Relaxed point defects in Al7Se3As5 (Pmc21)

Each is one defect in a periodic cell, named by the atoms that it adds and removes. Nearby atoms may have rearranged, and its site needn't be the most stable one. Unless it was free, the lattice is the bulk crystal's, which may come from another functional.

Ge in place of one As atom (Al28As19GeSe12, charge +1, atomic moments summing to 1.1 μB), loosely relaxed in r2SCAN+rVV10:
60
Lattice="0 6.8839 -6.5191 0 6.8839 6.5191 15.7691 0 0" pbc="T T T"
As 5.87 4.586 -4.051
As 9.902 4.614 -4.071
As 7.888 8.046 -4.064
Se 15.757 8.045 -4.057
As 11.931 8.052 -4.074
Se 1.828 4.613 -3.986
Se 13.93 4.635 -4.036
As 3.805 8.013 -4.04
Al 7.881 5.729 -3.258
Al 11.918 5.743 -3.272
Al 5.831 9.116 -3.255
Al 9.915 9.179 -3.267
Al 3.855 5.703 -3.233
Al 1.817 9.196 -3.197
Al 13.919 9.218 -3.232
As 5.873 2.287 -0.778
As 9.904 2.311 -0.816
Se 13.936 2.274 -0.774
Se 0.012 5.716 -0.814
As 3.836 5.734 -0.76
As 7.905 5.748 -0.794
As 11.944 5.749 -0.816
As 5.872 9.186 -0.794
As 9.907 9.196 -0.812
Se 13.932 9.159 -0.775
Se 0.005 12.604 -0.804
As 3.827 12.608 -0.774
As 7.888 12.618 -0.805
As 11.942 12.631 -0.813
Se 1.829 2.263 -0.733
Se 1.825 9.148 -0.736
Al 3.848 1.162 0.015
Al 7.907 1.162 -0.007
Al 11.917 1.178 -0.013
Al 5.887 4.616 -0.025
Al 9.935 4.617 -0.007
Al 13.927 4.575 0.027
Al 3.851 8.064 0.019
Al 7.904 8.065 0.002
Al 11.918 8.062 -0.011
Al 5.868 11.505 0.006
Al 9.922 11.507 -0.015
Al 13.924 11.456 0.029
Al 1.831 4.565 0.072
Al 1.826 11.449 0.068
As 9.948 4.6 2.445
As 11.941 8.05 2.448
Se 1.76 4.613 2.527
Ge 5.883 4.621 2.511
Se 13.956 4.633 2.483
As 3.836 8.025 2.487
Se 0.001 8.061 2.458
As 7.901 8.057 2.461
Al 7.942 5.733 3.233
Al 11.944 5.735 3.247
Al 9.924 9.188 3.247
Al 3.788 5.685 3.274
Al 1.834 9.199 3.331
Al 5.868 9.155 3.267
Al 13.923 9.224 3.29

Ge in place of one As atom (Al56As39GeSe24, charge -1), relaxed in r2SCAN+rVV10:
120
Lattice="0 -13.7678 0 0 -6.8839 13.0381 -15.7691 0 0" pbc="T T T"
Al -11.89 -12.603 0.045
Al -7.897 -12.613 0.007
Al -3.884 -12.605 0.004
Al -13.918 -9.217 0.048
Al -5.872 -9.17 -0.001
Al -1.853 -9.209 0.044
Al -7.889 -5.737 0.003
Al -3.888 -5.726 0.001
Al -13.897 -2.322 0.045
Al -9.912 -2.282 0.003
Al -5.874 -2.28 0.001
Al -1.852 -2.32 0.044
As -7.875 -12.607 2.45
As -9.872 -9.181 2.444
As -5.881 -9.182 2.45
As -7.874 -5.735 2.448
Ge -11.932 -12.615 2.458
As -3.847 -12.61 2.459
Se -0.029 -12.537 2.452
Se -13.937 -9.117 2.496
Se -1.876 -9.14 2.496
As -11.912 -5.749 2.454
As -3.852 -5.727 2.457
Se -0.013 -5.705 2.468
Se -13.898 -2.306 2.488
As -9.893 -2.313 2.45
As -5.883 -2.284 2.45
Se -1.866 -2.263 2.497
Al -11.897 -14.892 3.243
Al -7.901 -14.913 3.247
Al -9.936 -11.514 3.241
Al -11.893 -8.071 3.239
Al -9.893 -4.608 3.249
Al -3.879 -14.924 3.257
Al -13.885 -11.461 3.279
Al -5.873 -11.495 3.254
Al -1.864 -11.439 3.298
Al -7.888 -8.037 3.251
Al -3.886 -8.042 3.258
Al -13.909 -4.583 3.281
Al -5.873 -4.592 3.252
Al -1.858 -4.563 3.293
Se 0.002 -14.991 5.707
As -11.924 -14.932 5.718
As -7.888 -14.919 5.701
As -3.847 -14.917 5.718
As -9.875 -11.471 5.708
As -5.888 -11.476 5.709
Se -0.003 -8.091 5.719
As -11.922 -8.047 5.705
As -7.882 -8.038 5.7
As -3.85 -8.034 5.717
Se -13.891 -4.627 5.738
As -9.879 -4.594 5.702
As -5.885 -4.586 5.703
Se -1.88 -4.616 5.746
Se -13.918 -11.497 5.766
Se -1.882 -11.498 5.755
Al -9.906 -16.05 6.51
Al -5.876 -16.045 6.512
Al -11.892 -12.604 6.493
Al -7.894 -12.618 6.525
Al -3.888 -12.603 6.521
Al -9.896 -9.177 6.511
Al -5.874 -9.168 6.516
Al -11.882 -5.735 6.504
Al -7.883 -5.74 6.515
Al -3.887 -5.722 6.518
Al -13.898 -16.098 6.552
Al -1.858 -16.09 6.557
Al -13.91 -9.218 6.557
Al -1.859 -9.205 6.56
As -9.883 -16.063 8.958
As -5.885 -16.062 8.964
Se -13.901 -16.031 9.003
Se -1.874 -16.033 9.012
As -11.921 -12.621 8.965
As -7.882 -12.618 8.974
As -3.848 -12.615 8.98
Se -0.002 -12.56 8.985
As -9.884 -9.177 8.959
As -5.888 -9.176 8.969
Se -13.897 -9.144 9.008
Se -1.874 -9.149 9.015
As -11.921 -5.736 8.959
As -7.882 -5.734 8.959
As -3.848 -5.731 8.977
Se -0.002 -5.665 8.956
Al -9.898 -18.37 9.768
Al -5.875 -18.371 9.777
Al -13.907 -18.324 9.81
Al -1.856 -18.331 9.818
Al -11.887 -14.933 9.776
Al -7.889 -14.922 9.785
Al -3.885 -14.931 9.781
Al -9.904 -11.486 9.771
Al -5.873 -11.485 9.78
Al -13.901 -11.443 9.812
Al -1.859 -11.446 9.823
Al -11.886 -8.049 9.781
Al -7.892 -8.033 9.788
Al -3.885 -8.046 9.782
Se -13.892 -18.376 12.238
As -9.887 -18.364 12.2
As -5.885 -18.361 12.225
Se -0.007 -14.978 12.226
As -11.925 -14.932 12.233
As -7.884 -14.923 12.229
As -3.846 -14.924 12.238
As -9.885 -11.475 12.221
As -5.887 -11.473 12.229
Se -15.766 -8.104 12.227
As -11.923 -8.031 12.221
As -7.888 -8.037 12.233
As -3.845 -8.036 12.239
Se -1.872 -18.39 12.27
Se -13.883 -11.504 12.263
Se -1.88 -11.502 12.275
Al -9.899 -16.069 13.036
Al -11.88 -12.62 13.036

Ge in place of one As atom (Al56As39GeSe24, atomic moments summing to 0.5 μB), relaxed in r2SCAN+rVV10:
120
Lattice="0 -13.7678 0 0 -6.8839 13.0381 -15.7691 0 0" pbc="T T T"
Al -7.917 -12.623 0.02
Al -3.892 -12.614 0.005
Al -13.939 -9.197 0.032
Al -9.929 -9.199 0.011
Al -5.884 -9.181 0.009
Al -1.87 -9.212 0.04
Al -7.896 -5.752 0.007
Al -3.886 -5.729 0.006
Al -13.917 -2.346 0.038
Al -5.876 -2.289 0.008
Al -1.86 -2.329 0.047
Ge -11.937 -12.592 2.436
Se -15.767 -5.66 2.447
As -9.837 -2.333 2.441
As -7.884 -12.621 2.467
As -3.833 -12.626 2.463
Se -15.743 -12.532 2.452
As -9.911 -9.205 2.462
As -5.889 -9.197 2.459
Se -13.955 -9.061 2.488
Se -1.879 -9.149 2.495
As -7.878 -5.762 2.454
As -11.914 -5.729 2.455
As -3.843 -5.739 2.463
Se -13.867 -2.257 2.487
As -5.866 -2.306 2.458
Se -1.85 -2.265 2.501
Al -11.814 -14.937 3.229
Al -7.864 -14.93 3.27
Al -3.864 -14.939 3.269
Al -9.895 -11.508 3.336
Al -5.859 -11.504 3.273
Al -13.893 -11.353 3.286
Al -1.841 -11.445 3.306
Al -7.894 -8.062 3.274
Al -3.889 -8.052 3.27
Al -11.904 -8.041 3.261
Al -13.902 -4.552 3.292
Al -9.884 -4.627 3.262
Al -5.868 -4.617 3.266
Al -1.857 -4.56 3.308
Se -0.011 -14.981 5.695
As -11.916 -14.92 5.7
As -7.889 -14.929 5.719
As -3.849 -14.927 5.727
As -5.884 -11.484 5.721
Se -0.01 -8.094 5.713
As -11.934 -8.04 5.722
As -7.889 -8.042 5.718
As -3.854 -8.042 5.727
Se -13.903 -4.617 5.744
As -9.89 -4.597 5.711
As -5.892 -4.596 5.716
Se -13.908 -11.486 5.755
As -9.873 -11.471 5.762
Se -1.867 -11.508 5.759
Se -1.875 -4.625 5.759
Al -13.914 -16.083 6.537
Al -9.907 -16.057 6.524
Al -5.874 -16.057 6.527
Al -11.904 -12.607 6.516
Al -7.878 -12.633 6.548
Al -3.877 -12.613 6.528
Al -9.907 -9.159 6.535
Al -5.876 -9.175 6.529
Al -11.897 -5.726 6.519
Al -7.892 -5.739 6.531
Al -3.887 -5.727 6.526
Al -1.857 -16.096 6.567
Al -13.924 -9.209 6.575
Al -1.862 -9.212 6.566
Se -0.019 -5.677 8.948
As -9.896 -16.072 8.978
As -5.887 -16.069 8.978
Se -13.911 -16.024 8.989
Se -1.87 -16.033 9.02
As -11.929 -12.621 8.975
As -7.883 -12.633 8.99
As -3.848 -12.619 8.985
Se -0.008 -12.563 8.969
Se -13.92 -9.153 9.022
As -9.889 -9.181 8.978
As -5.889 -9.185 8.978
Se -1.871 -9.148 9.019
As -11.939 -5.739 8.973
As -7.896 -5.736 8.978
As -3.858 -5.734 8.984
Al -9.919 -18.386 9.786
Al -5.882 -18.377 9.791
Al -13.935 -18.321 9.792
Al -1.865 -18.333 9.819
Al -11.9 -14.934 9.781
Al -7.892 -14.937 9.799
Al -3.884 -14.934 9.786
Al -13.919 -11.453 9.821
Al -9.904 -11.496 9.778
Al -5.872 -11.494 9.791
Al -1.86 -11.447 9.824
Al -11.903 -8.059 9.771
Al -7.889 -8.038 9.794
Al -3.885 -8.05 9.786
Se -13.949 -18.368 12.228
As -9.93 -18.389 12.242
As -5.905 -18.372 12.242
Se -0.03 -14.969 12.216
As -11.936 -14.929 12.239
As -7.908 -14.946 12.247
As -3.865 -14.927 12.244
As -9.89 -11.485 12.227
As -5.894 -11.483 12.24
As -11.937 -8.065 12.213
Se -0.004 -8.106 12.231
As -7.89 -8.039 12.238
As -3.853 -8.044 12.244
Se -1.881 -18.394 12.273
Se -13.918 -11.529 12.274
Se -1.875 -11.509 12.277
Al -11.986 -19.529 13.03
Al -11.895 -12.615 13.035
Al -9.906 -9.176 13.031
